Relaxed crystal structures

Li4Mn3V3W2O16 (Cm), relaxed in r2SCAN+U:
{"group": "Cm", "cell": {"a": 10.381, "b": 5.997, "c": 9.696, "beta": 91.06}, "sites": [["Li", "2a", 0, 0, 0], ["Li", "2a", 0.0063, 0, 0.5018], ["Li", "2a", 0.3198, 0, 0.9194], ["Li", "2a", 0.6537, 0, 0.4237], ["Mn", "2a", 0.8253, 0, 0.7244], ["Mn", "4b", 0.407, 0.2433, 0.223], ["V", "2a", 0.1677, 0, 0.2435], ["V", "4b", 0.0858, 0.2566, 0.7337], ["W", "2a", 0.3343, 0, 0.5077], ["W", "2a", 0.6575, 0, 1.0058], ["O", "2a", 0.0018, 0, 0.813], ["O", "2a", 0.0059, 0, 0.3112], ["O", "2a", 0.177, 0, 0.6103], ["O", "2a", 0.3002, 0, 0.123], ["O", "2a", 0.4667, 0, 0.37], ["O", "2a", 0.515, 0, 0.8663], ["O", "2a", 0.6495, 0, 0.6214], ["O", "2a", 0.8209, 0, 0.0895], ["O", "4b", 0.0847, 0.263, 0.103], ["O", "4b", 0.2257, 0.2777, 0.8656], ["O", "4b", 0.2441, 0.2103, 0.3687], ["O", "4b", 0.4141, 0.2377, 0.5976]]}
